Relaxed crystal structures

Cu2SiO4 (I41/amd), relaxed in r2SCAN+U:
{"group": "I4_1/amd", "origin": 2, "cell": {"a": 5.933, "c": 7.642}, "sites": [["Cu", "8c", 0, 0, 0], ["Si", "4b", 0, 0.25, 0.375], ["O", "16h", 0, 0.022, 0.2507]]}

Cu2SiO4 (P4/nmm), relaxed in r2SCAN+U:
{"group": "P4/nmm", "origin": 1, "cell": {"a": 6.683, "c": 3.694}, "sites": [["Cu", "4d", 0.25, 0.25, 0], ["Si", "2b", 0, 0, 0.5], ["O", "8i", 0, 0.2062, 0.2621]]}

Cu2O(O2) (P2/c), relaxed in r2SCAN+U:
{"group": "P2/c", "cell": {"a": 5.805, "b": 3.373, "c": 5.242, "beta": 100.41}, "sites": [["Cu", "4g", 0.2067, 0.2303, 0.4989], ["O", "2e", 0, 0.8939, 0.25], ["O", "4g", 0.374, 0.6507, 0.7172]]}

Cu2SiO4 (I-42m), relaxed in r2SCAN+U:
{"group": "I-42m", "cell": {"a": 5.061, "c": 6.283}, "sites": [["Cu", "4d", 0, 0.5, 0.25], ["Si", "2a", 0, 0, 0], ["O", "8i", 0.1885, 0.1885, 0.1468]]}

CuO (C2/c), relaxed in HSE06:
{"group": "C2/c", "cell": {"a": 5.138, "b": 2.964, "c": 15.328, "beta": 89.22}, "sites": [["Cu", "4b", 0, 0.5, 0], ["Cu", "8f", 0.2816, 0.3507, 0.1665], ["O", "4e", 0, 0.1786, 0.25], ["O", "8f", 0.0625, 0.0109, 0.0831]]}
